Relaxed point defects in Tb2MgB3Cu3Ni9 (R-3m)

Each is one defect in a periodic cell, named by the atoms that it adds and removes. Nearby atoms may have rearranged, and its site needn't be the most stable one. Unless it was free, the lattice is the bulk crystal's, which may come from another functional.

One interstitial C atom (B6CCu6Mg2Ni18Tb4), relaxed in r2SCAN with the lattice free:
37
Lattice="4.2923 2.478 -13.5218 -4.3573 2.5966 -13.5208 -0.0025 -0.0013 20.2816" pbc="T T T"
Tb -0.139 5.026 -23.601
Mg -0.066 5.069 -20.299
Ni -2.242 3.813 -18.929
Tb -0.076 5.063 -16.92
Ni -2.213 3.83 -14.912
B -1.522 2.593 -13.512
Mg -0.085 5.058 -13.542
Ni -0.016 2.495 -12.247
Ni 2.079 3.773 -12.197
Ni -2.201 3.836 -12.036
Cu -1.313 2.251 -10.159
Cu 1.362 2.533 -10.164
C -2.222 3.824 -10.159
Ni -2.242 3.812 -8.283
Ni -0.02 2.46 -8.105
Ni 2.127 3.757 -8.122
B 1.419 2.473 -6.779
B -1.505 2.603 -6.806
Tb -0.077 5.063 -6.779
Ni -2.203 1.326 -5.486
Ni 2.148 3.712 -5.454
Ni -0.048 2.501 -5.436
Ni -2.231 3.819 -5.406
Cu -1.48 2.5 -3.403
Cu 1.394 2.552 -3.394
Ni -0.038 2.551 -1.361
Ni -2.201 3.836 -1.389
Ni -2.235 1.34 -1.344
Ni 2.117 3.726 -1.311
B 1.419 2.449 0.009
B -1.505 2.58 -0.018
Ni -0.066 2.592 1.307
Tb -4.304 2.622 3.283
Cu -1.448 2.519 3.366
Cu 1.227 2.801 3.362
Ni -0.07 2.557 5.45
B 1.436 2.459 6.714
